Relaxed crystal structures

Ca2Zn15Ga2 (R-3m), relaxed in r2SCAN:
{"group": "R-3m", "cell": {"a": 9.006, "c": 12.978}, "sites": [["Ca", "6c", 0, 0, 0.3365], ["Zn", "9d", 0.5, 0, 0.5], ["Zn", "18f", 0.3039, 0, 0], ["Zn", "18h", 0.1626, 0.8374, 0.4902], ["Ga", "6c", 0, 0, 0.0983]]}

Sc3Ni2Al4 (Cmcm), relaxed in r2SCAN:
{"group": "Cmcm", "cell": {"a": 15.525, "b": 9.033, "c": 8.275}, "sites": [["Sc", "8f", 0, 0.3317, 0.0666], ["Sc", "16h", 0.3351, 0.3354, 0.0564], ["Ni", "8e", 0.3301, 0, 0], ["Ni", "8g", 0.0857, 0.0851, 0.25], ["Al", "4a", 0, 0, 0], ["Al", "4c", 0, 0.8387, 0.25], ["Al", "8g", 0.3357, 0.8298, 0.25], ["Al", "8g", 0.2455, 0.0783, 0.25], ["Al", "8g", 0.4144, 0.0842, 0.25]]}
